Relaxed structures from a DFT study of As on O's site at the I1 stacking fault on (0001) in ZnO (P63mc)

They can include metastable forms and reference structures, such as a clean host or a free molecule. Learned potentials proposed many of the starting structures, and made any amorphous part.

A guest at one site (AsO107Zn108, charge -1), relaxed in r2SCAN:
216
Lattice="9.7068 -5.6042 0 0 11.2085 0 -1.6178 0.934 23.4646" pbc="T T T"
Zn 9.695 -5.569 0.014
Zn 8.113 -2.829 0.014
Zn 3.247 0.035 0.015
Zn 6.491 -0.012 0.005
Zn 4.829 2.775 0.015
Zn 0.036 5.597 0.014
Zn 3.199 5.597 0.014
Zn 6.451 5.593 0.005
Zn 1.617 8.43 0.005
O 4.853 -2.801 1.959
O 7.947 -2.832 1.983
O 3.331 -0.106 1.984
O 6.528 -0.033 1.983
As 1.617 2.802 1.966
O 4.994 2.772 1.983
O 8.089 2.801 1.959
O 6.414 5.571 1.983
O -0.044 5.74 1.983
O 3.28 5.742 1.983
O 1.617 8.472 1.983
O -0.097 11.101 1.983
Zn 4.945 -0.98 2.627
Zn 8.165 -0.978 2.595
Zn 1.617 -0.846 2.595
Zn 6.558 1.812 2.627
Zn 4.776 4.626 2.595
Zn 7.996 4.622 2.627
Zn 6.384 7.416 2.627
Zn 0.005 7.575 2.627
Zn 3.23 7.576 2.627
Zn 9.461 -3.878 2.724
Zn 3.48 1.728 2.725
Zn 1.619 4.952 2.725
O 1.618 -0.93 4.594
O 4.873 -0.948 4.612
O 8.093 -0.936 4.594
O 6.493 1.858 4.612
O 4.849 4.668 4.594
O 8.069 4.656 4.612
O -0.002 7.496 4.612
O 3.238 7.497 4.612
O 6.449 7.462 4.612
O -0.081 1.821 4.717
O 3.316 1.822 4.718
O 1.618 4.763 4.717
Zn 1.617 2.802 5.065
Zn 4.853 -2.802 5.247
Zn 6.48 -0.005 5.225
Zn 8.089 2.802 5.247
Zn 6.462 5.599 5.225
Zn 1.617 8.416 5.225
Zn 8.046 -2.785 5.255
Zn 3.242 -0.046 5.254
Zn 4.896 2.819 5.254
Zn -0.036 5.632 5.255
Zn 3.272 5.633 5.254
Zn -0.007 11.163 5.254
O 1.617 2.802 7.125
O 4.853 -2.802 7.225
O 8.07 -2.793 7.235
O 3.237 -0.021 7.235
O 6.472 -0.001 7.209
O 4.872 2.811 7.235
O 8.089 2.802 7.225
O -0.017 5.616 7.235
O 3.252 5.616 7.235
O 6.471 5.604 7.209
O 1.617 8.406 7.209
O -0.002 11.188 7.235
Zn 4.863 -0.934 7.838
Zn 8.084 -0.931 7.846
Zn 0.015 1.877 7.769
Zn 3.22 1.877 7.767
Zn 6.476 1.86 7.838
Zn 1.617 4.653 7.769
Zn 4.858 4.674 7.843
Zn 8.08 4.67 7.838
Zn 0.004 7.48 7.839
Zn 3.231 7.48 7.838
Zn 6.467 7.465 7.839
Zn 1.617 10.268 7.843
O 4.859 -0.934 9.815
O 8.089 -0.934 9.821
O 0.003 1.87 9.769
O 3.232 1.87 9.767
O 6.473 1.863 9.815
O 1.617 4.667 9.769
O 4.854 4.671 9.819
O 8.085 4.67 9.815
O 0.002 7.476 9.816
O 3.234 7.476 9.815
O 6.469 7.469 9.816
O 1.617 10.273 9.819
Zn 4.854 -2.801 10.429
Zn 8.099 -2.81 10.413
Zn -0.002 0.012 10.411
Zn 3.237 0.012 10.408
Zn 6.474 -0.002 10.439
Zn 1.617 2.802 10.396
Zn 4.844 2.795 10.408
Zn 8.089 2.801 10.429
Zn 0.011 5.6 10.413
Zn 3.224 5.6 10.411
Zn 6.469 5.603 10.436
Zn 1.618 8.409 10.436
O 4.853 -2.801 12.409
O 8.092 -2.805 12.4
O -0.002 0.005 12.397
O 3.236 0.004 12.393
O 6.474 -0.002 12.418
O 1.617 2.802 12.384
O 4.85 2.8 12.393
O 8.088 2.801 12.409
O 0.004 5.603 12.4
O 3.23 5.603 12.397
O 6.469 5.602 12.414
O 1.618 8.409 12.414
Zn 3.237 -1.861 13.025
Zn 6.475 -1.874 13.028
Zn 1.619 0.937 13.017
Zn 4.852 0.935 13.021
Zn 8.096 0.933 13.028
Zn 0.003 3.734 13.021
Zn 3.234 3.734 13.017
Zn 6.465 3.731 13.025
Zn 1.618 6.54 13.028
Zn 4.848 6.537 13.021
Zn 8.088 6.537 13.028
Zn -0.002 9.346 13.021
O 3.236 -1.866 14.996
O 6.469 -1.871 15.001
O 1.62 0.933 14.992
O 4.85 0.936 14.992
O 8.091 0.937 15.001
O 0.001 3.735 14.998
O 3.237 3.734 14.992
O 6.469 3.735 14.996
O 1.618 6.541 15.001
O 4.854 6.539 14.992
O 8.086 6.536 15.001
O -0.001 9.339 14.992
Zn 8.088 -2.804 15.625
Zn 3.239 -0.001 15.629
Zn 6.467 0.002 15.615
Zn 1.621 2.8 15.622
Zn 4.855 2.799 15.629
Zn 8.089 2.808 15.628
Zn 0.001 5.606 15.625
Zn 3.239 5.604 15.616
Zn 6.465 5.601 15.627
Zn 1.617 8.413 15.627
Zn 4.848 8.403 15.628
Zn 0.002 11.205 15.616
O 8.082 -2.806 17.597
O 3.247 -0.005 17.596
O 6.463 0.005 17.581
O 1.625 2.798 17.594
O 4.863 2.795 17.596
O 8.09 2.816 17.596
O 0 5.612 17.597
O 3.243 5.608 17.582
O 6.459 5.598 17.595
O 1.617 8.42 17.595
O 4.842 8.399 17.596
O 0.001 11.2 17.582
Zn 6.455 -1.861 18.21
Zn 1.619 0.917 18.212
Zn 8.075 0.944 18.21
Zn 0.001 3.736 18.205
Zn 3.251 3.743 18.212
Zn 1.632 6.549 18.21
Zn 8.087 6.521 18.21
Zn 3.235 -1.868 18.252
Zn 4.855 0.933 18.252
Zn 6.471 3.736 18.252
Zn 4.851 6.537 18.251
Zn 0 9.343 18.251
O 3.235 -1.868 20.217
O 6.441 -1.85 20.171
O 1.617 0.899 20.172
O 4.852 0.934 20.218
O 8.058 0.951 20.171
O 0 3.736 20.175
O 6.471 3.736 20.217
O 3.265 3.754 20.172
O 4.854 6.538 20.217
O 8.089 6.503 20.171
O 1.648 6.555 20.171
O 0 9.34 20.217
Zn 8.055 -2.822 20.734
Zn 1.651 2.783 20.736
Zn 0 5.643 20.734
Zn 4.854 -2.802 20.862
Zn -0.001 0.004 20.868
Zn 3.234 0.001 20.863
Zn 6.474 -0.002 20.867
Zn 4.852 2.803 20.863
Zn 8.089 2.801 20.862
Zn 3.232 5.603 20.868
Zn 6.472 5.605 20.863
Zn 1.617 8.405 20.863
O 8.023 -2.84 22.675
O 1.684 2.764 22.677
O 0 5.681 22.675
O 0 0.029 22.837
O 3.247 0.002 22.827
O 6.496 -0.014 22.837
O 4.858 2.791 22.827
O 8.096 2.812 22.827
O 3.21 5.59 22.837
O 6.459 5.606 22.827
O 1.61 8.416 22.827
O 4.848 8.395 22.827
Zn 0 3.737 23.138
Zn 3.235 -1.868 23.454
Zn 6.471 3.736 23.454

A guest at one site (AsO107Zn108, charge -1), relaxed in r2SCAN:
216
Lattice="9.7068 -5.6042 0 0 11.2085 0 -1.6178 0.934 23.4646" pbc="T T T"
Zn 8.002 -2.746 0.02
Zn 9.615 0.046 0.02
Zn 8.176 2.858 0.02
Zn 6.563 5.652 0.02
Zn 1.623 8.303 0.02
Zn 4.847 8.304 0.02
Zn 3.234 -0.282 0.119
Zn 1.373 2.942 0.118
Zn 5.098 2.944 0.118
O 8.067 -2.792 2.005
O 0.003 0.002 1.988
O 6.467 0.002 1.988
O 8.111 2.812 2.006
O -0.02 5.618 2.005
O 3.235 5.6 1.988
O 6.491 5.619 2.005
O 1.615 8.382 2.006
O 4.855 8.382 2.006
O 3.235 -0.093 2.111
O 1.537 2.849 2.11
O 4.934 2.849 2.111
Zn 3.235 1.868 2.459
Zn 6.471 -3.736 2.641
Zn 4.889 -0.962 2.648
Zn 8.08 -0.929 2.619
Zn -0.043 1.851 2.648
Zn 6.514 1.851 2.648
Zn 1.611 4.715 2.648
Zn 4.86 4.716 2.648
Zn 8.097 4.675 2.619
Zn 0 7.472 2.641
Zn 3.235 7.462 2.619
Zn 1.581 10.246 2.648
O 3.235 1.869 4.519
O 6.471 -3.736 4.618
O 4.87 -0.946 4.629
O 8.089 -0.934 4.604
O -0.019 1.86 4.629
O 6.49 1.859 4.629
O 1.616 4.691 4.629
O 4.855 4.691 4.629
O 8.089 4.671 4.603
O 0 7.472 4.618
O 3.235 7.472 4.603
O 1.6 10.263 4.629
Zn 8.085 -2.795 5.232
Zn 3.235 0.018 5.161
Zn 6.477 -0.003 5.237
Zn 1.633 2.794 5.164
Zn 4.838 2.793 5.161
Zn 8.094 2.81 5.231
Zn -0.008 5.604 5.232
Zn 3.235 5.61 5.238
Zn 6.48 5.605 5.232
Zn 1.622 8.399 5.232
Zn 4.849 8.399 5.231
Zn -0.006 11.206 5.238
O 8.087 -2.799 7.21
O -0.002 0.001 7.214
O 3.235 0.005 7.162
O 6.473 -0.001 7.214
O 1.62 2.801 7.164
O 4.849 2.8 7.162
O 8.091 2.806 7.209
O -0.004 5.604 7.21
O 3.234 5.606 7.214
O 6.475 5.605 7.21
O 1.619 8.403 7.21
O 4.851 8.403 7.209
Zn 6.471 -3.736 7.823
Zn 1.629 -0.928 7.801
Zn 4.842 -0.929 7.801
Zn 8.088 -0.933 7.828
Zn 0.01 1.876 7.806
Zn 3.235 1.868 7.79
Zn 6.461 1.876 7.801
Zn 1.616 4.658 7.806
Zn 4.854 4.658 7.801
Zn 8.091 4.671 7.828
Zn 0 7.472 7.823
Zn 3.236 7.47 7.828
O 6.471 -3.735 9.797
O 1.621 -0.93 9.781
O 4.85 -0.932 9.781
O 8.091 -0.935 9.8
O 0.003 1.87 9.787
O 3.235 1.869 9.773
O 6.468 1.871 9.781
O 1.618 4.667 9.787
O 4.852 4.666 9.781
O 8.089 4.67 9.801
O -0.001 7.472 9.797
O 3.236 7.473 9.801
Zn 4.854 -2.797 10.413
Zn 8.092 -2.804 10.416
Zn 0.004 0.001 10.409
Zn 3.235 0.003 10.408
Zn 6.468 0.002 10.402
Zn 1.621 2.8 10.412
Zn 4.851 2.801 10.408
Zn 8.085 2.799 10.413
Zn 0.003 5.603 10.416
Zn 3.237 5.601 10.409
Zn 6.465 5.602 10.409
Zn 1.617 8.413 10.409
O 4.853 -2.799 12.39
O 8.087 -2.802 12.394
O 3.235 -0.001 12.387
O 6.473 -0.001 12.38
O 1.619 2.801 12.393
O 4.854 2.803 12.387
O 8.086 2.801 12.39
O -0.001 5.605 12.394
O 3.238 5.606 12.389
O 6.466 5.602 12.385
O 1.617 8.412 12.385
O 0 11.205 12.389
Zn 6.468 -1.864 13.021
Zn 1.617 0.93 13.017
Zn 4.857 0.932 13.008
Zn 8.084 0.935 13.021
Zn -0.001 3.737 13.018
Zn 3.239 3.739 13.017
Zn 6.473 3.738 13.021
Zn 1.619 6.545 13.009
Zn 4.857 6.543 13.021
Zn 8.084 6.533 13.009
Zn -0.003 9.335 13.021
Zn 3.235 9.338 13.021
O 6.46 -1.86 14.989
O 1.617 0.925 14.988
O 4.86 0.93 14.974
O 8.076 0.939 14.989
O -0.007 3.74 14.99
O 3.243 3.741 14.988
O 6.481 3.743 14.988
O 1.618 6.548 14.975
O 4.864 6.545 14.988
O 8.081 6.533 14.975
O 0 9.327 14.989
O 3.234 9.328 14.989
Zn 4.853 -2.801 15.644
Zn 8.073 -2.81 15.603
Zn 3.249 -0.009 15.604
Zn 6.469 0.001 15.645
Zn 1.618 2.802 15.597
Zn 4.868 2.795 15.604
Zn 8.088 2.802 15.644
Zn -0.002 5.622 15.603
Zn 3.237 5.622 15.604
Zn 6.472 5.605 15.644
Zn 1.617 8.405 15.645
Zn -0.015 11.198 15.604
O 4.853 -2.802 17.61
O 8.059 -2.82 17.564
O 3.266 -0.017 17.565
O 6.471 0 17.611
O 1.618 2.802 17.568
O 4.883 2.784 17.565
O 8.088 2.802 17.61
O 0 5.639 17.564
O 3.235 5.639 17.564
O 6.47 5.604 17.61
O 1.617 8.407 17.61
O -0.031 11.192 17.564
Zn 1.617 0.896 18.129
Zn -0.034 3.755 18.127
Zn 3.269 3.756 18.128
Zn 8.092 -4.668 18.261
Zn 3.235 -1.867 18.256
Zn 6.472 -1.869 18.256
Zn 4.85 0.936 18.262
Zn 8.09 0.933 18.256
Zn 6.47 3.736 18.256
Zn 1.617 6.535 18.261
Zn 4.852 6.538 18.256
Zn -0.001 9.341 18.256
O 1.617 0.858 20.069
O -0.067 3.774 20.069
O 3.301 3.774 20.069
O 8.113 -4.656 20.23
O 6.466 -1.857 20.22
O 4.828 0.948 20.231
O 8.076 0.932 20.22
O 6.475 3.747 20.22
O 1.617 6.51 20.23
O 4.865 6.537 20.22
O 0.007 9.331 20.22
O 3.227 9.331 20.22
Zn 1.617 2.802 20.532
Zn 4.853 -2.802 20.848
Zn 8.088 2.802 20.848
Zn 8.113 -2.775 20.872
Zn 0.035 0.007 20.872
Zn 3.199 0.007 20.873
Zn 6.45 0.012 20.863
Zn 4.829 2.83 20.873
Zn -0.012 5.569 20.872
Zn 3.247 5.569 20.872
Zn 6.491 5.616 20.863
Zn 1.617 8.383 20.863
O 4.853 -2.802 22.817
O 7.947 -2.772 22.841
O 3.279 -0.136 22.842
O 6.414 0.033 22.841
As 1.618 2.802 22.825
O 4.995 2.832 22.841
O 8.089 2.802 22.817
O 6.528 5.637 22.841
O -0.096 5.71 22.841
O 3.332 5.712 22.841
O 1.618 8.341 22.841
O -0.045 11.071 22.841
Zn -1.542 0.978 23.453
Zn 4.777 0.978 23.453
Zn 1.618 6.45 23.453
